Relaxed structures from a DFT study of the reaction Si-C + CH3OH → Si-OCH3 + H-C of one molecule with one Si-C bond in hydrogenated amorphous silicon carbonitride (SiCN:H) with 39% H (modelled as Si36N22C28H54)

They can include metastable forms, forms that only their symmetry keeps from distorting, and reference structures, such as a clean host or a free molecule. Many lattices were held, and may come from another functional. Learned potentials proposed many of the starting structures, and made any amorphous part.

A cell of the film with the gas or its products, at a minimum along the reaction's path (29 C, 58 H, 22 N, 1 O and 36 Si atoms), relaxed in r2SCAN+rVV10:
146
Lattice="11.2505 -0.0813 -0.3651 -0.0861 11.3931 0.3412 -0.3669 0.3356 11.7494" pbc="T T T"
Si 7.162 0.312 -0.195
H 6.44 1.603 -0.092
H 9.007 2.768 0.009
C 9.314 3.822 0.046
Si 10.829 7.96 0.016
H 0.045 5.81 0.215
Si 2.355 8.598 0.21
Si 3.931 6.309 0.282
Si 5.313 9.013 0.316
H 9.235 9.605 0.544
N 9.35 8.599 0.575
N 11.11 6.327 0.655
N 0.837 9.196 0.758
H 4.635 0.34 0.899
N 2.483 7.037 0.922
Si 8.012 7.525 0.884
N 3.711 9.368 0.971
H 9.389 4.114 1.094
H 5.962 5.243 1.301
C 5.085 5.769 1.702
C 6.492 8.454 1.663
H 8.783 11.327 1.84
H 9.489 6.137 1.909
C 7.684 11.347 1.872
C 4.525 0.451 1.978
H 7.533 0.851 2.117
Si 1.232 6.645 2.054
H 3.517 0.83 2.179
N 8.577 6.513 2.194
H 5.262 1.167 2.348
H 4.514 5.025 2.275
H 10.95 10.462 2.28
Si 0.708 9.489 2.445
H 9.511 9.138 2.681
Si 3.648 9.344 2.711
Si 5.65 7.199 2.814
Si 7.206 9.818 2.874
H 10.979 4.502 2.969
N 0.411 7.891 3.036
O 4.662 10.609 2.975
N 2.088 5.694 3.188
H 1.697 1.181 3.282
H 4.113 2.998 3.311
N 2.155 9.918 3.253
H 9.787 0.961 3.486
H 9.338 4.165 3.511
N 4.113 7.82 3.507
C 8.784 9.111 3.489
H 1.795 4.805 3.593
C 10.395 4.122 3.81
Si 8.537 7.296 3.777
H 10.643 3.067 3.947
N 6.83 7.044 4.111
C 1.76 0.887 4.335
H 5.261 2.075 4.31
C 4.39 2.742 4.341
Si 3.001 6.658 4.343
C 9.383 0.574 4.427
H 8.348 0.913 4.521
H 6.045 4.894 4.497
C 6.439 10.284 4.545
H 6.023 11.292 4.544
H 0.805 1.193 4.783
Si 0.24 7.938 4.757
Si 1.707 10.469 4.848
H 5.639 9.613 4.86
Si 9.507 10.101 4.855
C 9.959 6.897 5.052
H 6.479 6.964 5.061
H 9.948 1.039 5.247
Si 2.944 1.979 5.218
Si 4.94 4.289 5.255
N 1.839 7.482 5.319
C 0.041 9.766 5.264
H 7.186 10.26 5.332
N 1.895 3.321 5.413
Si 10.475 5.131 5.379
N 3.63 5.461 5.465
H 0.958 3.005 5.651
H 8.252 4.439 6.088
Si 2.294 4.66 6.387
H 7.892 9.127 6.523
C 8.954 9.404 6.528
C 2.377 9.985 6.534
C 9.249 4.402 6.55
N 0.719 5.256 6.647
H 6.366 2.966 6.677
H 9.486 3.344 6.745
H 4.968 10.731 6.694
N 3.481 1.371 6.786
Si 9.845 7.769 6.769
C 5.541 3.661 6.918
Si 2.065 8.086 6.918
H 6.75 6.024 6.999
Si 0.567 9.965 7.071
Si 3.662 11.008 7.338
H 8.834 0.513 7.439
H 0.637 5.948 7.397
H 4.207 7.458 7.563
C 0.372 8.188 7.719
Si 4.177 2.695 7.758
H 6.253 8.398 7.874
C 2.987 4.157 8.043
Si 6.304 4.997 7.997
Si 9.233 10.511 8.001
N 8.955 6.977 8.077
C 3.267 7.429 8.133
Si 9.193 5.238 8.21
H 6.331 11.175 8.389
H 2.091 3.809 8.585
C -0.152 10.639 8.66
N 5.945 8.59 8.828
H 6.008 1.776 8.947
H 10.476 4.965 8.933
Si 3.546 5.695 8.996
N 3.743 10.462 8.992
H 7.901 3.409 9.075
C 7.746 4.499 9.079
N 5.278 5.827 9.115
H 0.174 11.584 9.105
C 4.949 1.875 9.216
Si 0.356 8.918 9.423
Si 6.538 10.135 9.424
Si 3.444 8.758 9.484
C 8.346 9.755 9.455
Si 8.765 7.903 9.583
Si 4.268 0.256 9.856
H 2.143 1.309 9.85
Si 5.851 7.255 9.95
H 4.919 2.574 10.061
N 10.438 8.079 10.082
N 1.876 8.907 10.248
H 8.871 10.215 10.298
C 2.717 0.905 10.698
H 7.97 0.928 10.666
H 1.886 5.292 10.841
C 2.978 5.381 10.768
C 7.536 6.997 10.837
H 3.385 4.373 10.948
Si 7.617 5.08 10.854
C 4.456 7.953 10.941
C 5.651 10.751 11.027
H 9.937 4.217 11.335
H 2.929 1.75 11.361
H 6.343 4.601 11.458
H 1.988 11.596 11.567

A cell of the film after the reaction (29 C, 58 H, 22 N, 1 O and 36 Si atoms), relaxed in r2SCAN+rVV10:
146
Lattice="11.2505 -0.0813 -0.3651 -0.0861 11.3931 0.3412 -0.3669 0.3356 11.7494" pbc="T T T"
Si 7.156 0.316 -0.198
H 6.424 1.599 -0.08
H 9.004 2.769 0.012
C 9.312 3.823 0.047
Si 10.827 7.96 0.016
H 0.043 5.81 0.214
Si 2.354 8.597 0.211
Si 3.93 6.307 0.283
Si 5.311 9.012 0.317
H 9.228 9.604 0.526
N 9.349 8.599 0.577
N 11.109 6.327 0.655
N 0.836 9.195 0.757
H 4.658 0.334 0.914
N 2.481 7.035 0.923
Si 8.01 7.525 0.885
N 3.709 9.366 0.972
H 9.387 4.116 1.095
H 5.962 5.243 1.298
C 5.086 5.768 1.702
C 6.491 8.456 1.665
H 8.793 11.304 1.815
H 9.486 6.137 1.911
C 7.695 11.344 1.86
C 4.547 0.439 1.994
H 7.568 0.852 2.11
Si 1.23 6.644 2.055
H 3.544 0.831 2.195
N 8.575 6.514 2.195
H 4.516 5.023 2.275
H 10.951 10.462 2.28
H 5.295 1.141 2.369
Si 0.707 9.488 2.445
H 9.507 9.132 2.677
Si 3.645 9.335 2.712
Si 5.649 7.198 2.816
Si 7.209 9.824 2.872
H 10.969 4.511 2.966
N 0.408 7.89 3.036
O 4.665 10.591 2.983
N 2.085 5.69 3.188
H 1.719 1.172 3.272
H 4.113 2.997 3.311
N 2.155 9.914 3.253
H 9.819 0.957 3.479
H 9.333 4.163 3.512
N 4.111 7.813 3.509
C 8.784 9.111 3.489
H 1.79 4.801 3.593
C 10.392 4.126 3.808
Si 8.535 7.298 3.778
H 10.646 3.072 3.939
N 6.828 7.046 4.113
C 1.766 0.885 4.328
H 5.26 2.075 4.313
C 4.389 2.742 4.342
Si 2.997 6.653 4.345
C 9.401 0.578 4.418
H 8.37 0.934 4.502
H 6.042 4.895 4.502
C 6.453 10.311 4.544
H 6.014 11.309 4.532
H 0.806 1.197 4.759
Si 0.239 7.937 4.757
Si 1.708 10.466 4.847
H 5.672 9.627 4.879
Si 9.508 10.103 4.852
C 9.957 6.898 5.052
H 6.478 6.953 5.061
H 9.965 1.038 5.242
Si 2.944 1.977 5.218
Si 4.937 4.287 5.257
N 1.836 7.478 5.32
C 0.042 9.765 5.264
H 7.21 10.32 5.323
N 1.891 3.315 5.416
Si 10.471 5.132 5.378
N 3.625 5.457 5.466
H 0.956 2.996 5.659
H 8.246 4.444 6.087
Si 2.29 4.656 6.389
C 9.244 4.405 6.549
H 7.888 9.134 6.514
C 8.952 9.408 6.525
C 2.377 9.984 6.534
N 0.716 5.253 6.647
H 6.364 2.965 6.679
H 9.479 3.347 6.744
H 4.968 10.727 6.695
N 3.481 1.368 6.786
Si 9.841 7.772 6.768
C 5.539 3.659 6.92
Si 2.061 8.083 6.919
H 6.746 6.024 7
Si 0.567 9.965 7.071
Si 3.662 11.006 7.338
H 8.833 0.516 7.438
H 0.632 5.942 7.399
H 4.202 7.456 7.561
C 0.368 8.188 7.719
Si 4.175 2.693 7.76
H 6.256 8.397 7.876
C 2.984 4.154 8.045
Si 6.301 4.997 7.998
Si 9.23 10.513 7.999
N 8.95 6.98 8.076
C 3.264 7.427 8.133
Si 9.19 5.242 8.209
H 6.327 11.177 8.391
H 2.089 3.806 8.588
C -0.153 10.639 8.659
N 5.944 8.591 8.828
H 10.474 4.969 8.93
H 6.004 1.783 8.96
Si 3.543 5.694 8.997
N 3.739 10.46 8.993
H 7.901 3.411 9.075
C 7.745 4.501 9.079
N 5.275 5.826 9.116
H 0.174 11.584 9.104
C 4.942 1.875 9.221
Si 0.353 8.918 9.423
Si 6.534 10.136 9.425
Si 3.441 8.757 9.484
C 8.344 9.758 9.455
Si 8.761 7.905 9.584
Si 4.264 0.254 9.856
H 2.152 1.337 9.861
Si 5.848 7.255 9.95
H 4.901 2.574 10.066
N 10.435 8.08 10.083
N 1.873 8.905 10.249
H 8.87 10.22 10.296
C 2.713 0.899 10.702
H 7.953 0.945 10.654
H 1.882 5.295 10.841
C 2.975 5.38 10.768
C 7.533 6.999 10.838
Si 7.615 5.081 10.855
C 4.454 7.953 10.941
H 3.378 4.372 10.95
C 5.647 10.75 11.027
H 9.934 4.217 11.335
H 2.926 1.722 11.393
H 6.342 4.601 11.457
H 1.968 11.582 11.539

A cell of the film after the gas was taken out (28 C, 54 H, 22 N and 36 Si atoms), relaxed in r2SCAN+rVV10:
140
Lattice="11.2505 -0.0813 -0.3651 -0.0861 11.3931 0.3412 -0.3669 0.3356 11.7494" pbc="T T T"
Si 7.115 0.243 -0.094
H 9.299 2.665 0.036
C 9.575 3.728 0.052
Si 11.043 7.891 0.115
H 3.636 0.679 0.207
H 6.098 1.263 0.281
H 0.235 5.736 0.288
Si 4.086 6.173 0.331
Si 2.602 8.532 0.343
Si 5.505 8.849 0.363
H 9.335 9.451 0.437
N 9.546 8.491 0.683
Si 8.23 7.361 0.922
N 1.07 9.123 0.855
N 2.696 6.954 1.023
H 9.67 4.037 1.093
N 0.061 6.333 1.096
N 3.994 9.276 1.157
H 6.112 5.03 1.27
C 6.689 8.2 1.637
C 5.253 5.555 1.706
H 8.92 11.017 1.701
C 7.84 11.158 1.835
H 9.735 6.066 2.035
Si 1.429 6.55 2.132
H 7.829 0.63 2.165
H 4.673 4.808 2.264
N 8.805 6.421 2.276
Si 1.005 9.406 2.547
Si 5.82 6.952 2.843
H 9.404 9.203 2.787
Si 7.181 9.652 2.756
H 0.013 10.474 2.776
Si 4.022 9.171 2.931
H 11.073 4.467 2.99
N 0.623 7.816 3.106
H 2.108 0.969 3.251
N 2.217 5.538 3.255
H 4.249 2.843 3.367
N 2.482 9.784 3.38
H 5.361 11.215 3.377
H 9.765 0.903 3.543
H 9.472 4.034 3.574
H 1.861 4.667 3.644
N 4.296 7.527 3.585
C 8.717 9.076 3.643
C 5.515 10.14 3.559
C 10.537 4.05 3.844
Si 8.67 7.21 3.847
H 10.857 3.013 3.968
N 6.989 6.839 4.149
C 1.955 0.765 4.316
H 5.389 1.904 4.361
C 4.529 2.586 4.397
Si 3.149 6.469 4.423
C 9.437 0.496 4.505
H 8.38 0.758 4.643
H 0.952 1.133 4.562
H 6.16 4.757 4.575
H 5.546 10.008 4.651
Si 0.406 7.846 4.819
Si 9.613 10.035 4.939
Si 1.886 10.359 4.921
H 6.605 6.8 5.089
C 10.11 6.834 5.108
H 9.998 1.007 5.298
Si 3.083 1.839 5.282
Si 5.068 4.127 5.328
C 0.176 9.68 5.317
Si 10.612 5.052 5.418
N 1.996 7.352 5.388
N 2.004 3.147 5.529
N 3.742 5.273 5.554
H 1.084 2.801 5.791
H 8.371 4.394 6.112
Si 2.41 4.5 6.477
C 9.369 4.333 6.571
H 7.998 9.132 6.556
C 9.079 9.348 6.605
C 2.523 9.866 6.605
N 0.847 5.141 6.705
H 5.119 10.579 6.717
N 3.639 1.229 6.847
H 6.504 2.817 6.762
H 9.588 3.27 6.757
Si 9.983 7.7 6.835
C 5.68 3.515 6.995
Si 2.209 7.966 6.983
H 6.871 5.9 7.063
Si 0.718 9.869 7.137
Si 3.819 10.875 7.396
H 0.771 5.836 7.452
H 9.008 0.438 7.562
H 4.351 7.338 7.629
Si 4.313 2.554 7.837
C 0.518 8.103 7.798
H 6.483 8.241 7.949
C 3.119 4.016 8.129
Si 6.446 4.864 8.061
N 9.115 6.892 8.145
Si 9.399 10.428 8.09
Si 9.341 5.147 8.241
C 3.41 7.303 8.199
H 6.495 11.036 8.437
H 2.237 3.669 8.694
C 0.021 10.553 8.734
H 10.63 4.858 8.944
N 6.136 8.45 8.885
H 6.132 1.634 9.018
N 3.902 10.328 9.043
H 8.085 3.293 9.094
C 7.912 4.38 9.115
Si 3.69 5.566 9.063
N 5.426 5.688 9.194
H 0.345 11.509 9.159
C 5.076 1.728 9.299
Si 0.541 8.839 9.516
C 8.519 9.655 9.539
Si 6.706 10.004 9.481
Si 3.596 8.626 9.55
Si 8.952 7.801 9.664
Si 6.021 7.12 10.013
H 5.047 2.429 10.144
N 10.621 8.009 10.175
Si 4.33 11.49 10.274
H 2.557 1.563 10.429
N 2.064 8.817 10.363
H 9.034 10.138 10.376
H 7.734 1.24 10.748
C 3.079 5.276 10.819
Si 7.831 4.947 10.893
H 1.981 5.264 10.867
C 7.728 6.862 10.887
C 2.958 0.686 10.959
H 3.412 4.246 11.02
C 4.61 7.817 10.987
C 5.812 10.59 11.065
H 10.183 4.148 11.313
H 2.05 11.374 11.419
H 6.586 4.439 11.529
